Relaxed surfaces of BaLa2ZnO5 (I4/mcm)

Miller indices refer to the conventional cell with roughly a = 6.9 Å, c = 11.6 Å. A slab's termination, or an adsorbate's site, needn't be the most stable one. Unless it was free, the lattice is the bulk crystal's, which may come from another functional.

A (112) slab (10 Ba, 20 La, 50 O and 10 Zn atoms), relaxed in r2SCAN with the first 32 atoms held:
90
Lattice="7.5768 0 0 0 9.7647 0 0 0 34.4678" pbc="T T F"
O 5.189 2.441 13.585
O 0.898 5.906 14.5
O 0.898 8.741 14.5
La 6.189 7.323 14.805
O 3.87 7.323 15.15
O 5.716 0 15.367
Zn 1.927 2.441 15.367
O 5.716 4.882 15.367
Zn 1.927 7.323 15.367
O 7.561 2.441 15.584
La 5.242 2.441 15.929
O 2.956 1.024 16.234
O 2.956 3.859 16.234
O 6.242 7.323 17.149
Ba 0.354 0 17.234
Ba 0.354 4.882 17.234
La 4.143 5.618 17.234
La 4.143 9.029 17.234
O 2.043 7.323 17.318
O 5.329 1.024 18.233
O 5.329 3.859 18.233
La 3.043 2.441 18.538
O 0.724 2.441 18.884
O 2.569 0 19.101
Zn 6.358 2.441 19.101
O 2.569 4.882 19.101
Zn 6.358 7.323 19.101
O 4.415 7.323 19.317
La 2.096 7.323 19.663
O 7.387 5.906 19.968
O 7.387 8.741 19.968
O 3.096 2.441 20.883
O 6.321 1.883 8.193
Zn 0.54 2.335 8.211
O 4.443 4.643 8.262
La 4.155 2.533 8.459
O 1.975 1.124 8.648
O 1.394 3.898 8.904
Ba 6.667 5.167 9.648
La 2.877 5.583 9.711
O 4.757 7.551 9.715
O 1.012 7.323 9.797
Ba 6.628 9.566 9.827
La 2.774 9.029 9.864
O 4.225 0.987 10.569
O 3.921 3.774 10.852
La 1.769 2.5 11.08
O 7.04 2.448 11.462
O 1.33 0.01 11.579
Zn 5.104 2.414 11.612
Zn 5.027 7.355 11.644
O 1.294 4.91 11.687
O 3.125 7.352 12.019
La 0.842 7.272 12.208
O 6.1 5.912 12.431
O 6.127 8.745 12.507
O 1.813 2.415 13.424
La 7.296 0.744 13.508
La 7.268 4.15 13.475
Ba 3.493 4.879 13.5
Ba 3.502 9.756 13.549
Ba 4.783 9.756 20.919
La 0.989 0.744 20.959
O 6.472 2.415 21.044
La 1.017 4.15 20.992
Ba 4.792 4.879 20.968
O 2.185 5.912 22.037
O 2.158 8.745 21.961
La 7.443 7.272 22.259
O 5.16 7.352 22.449
O 6.991 4.91 22.781
Zn 3.258 7.355 22.823
O 6.955 0.01 22.888
Zn 3.181 2.414 22.856
O 1.245 2.448 23.006
La 6.516 2.5 23.387
O 4.364 3.774 23.616
O 4.06 0.987 23.898
La 5.511 9.029 24.604
Ba 1.657 9.566 24.64
O 7.273 7.323 24.671
Ba 1.618 5.167 24.82
La 5.408 5.583 24.757
O 3.528 7.551 24.752
O 6.891 3.898 25.564
O 6.31 1.124 25.82
La 4.13 2.533 26.009
O 3.842 4.643 26.205
O 1.964 1.883 26.275
Zn 0.169 2.335 26.257
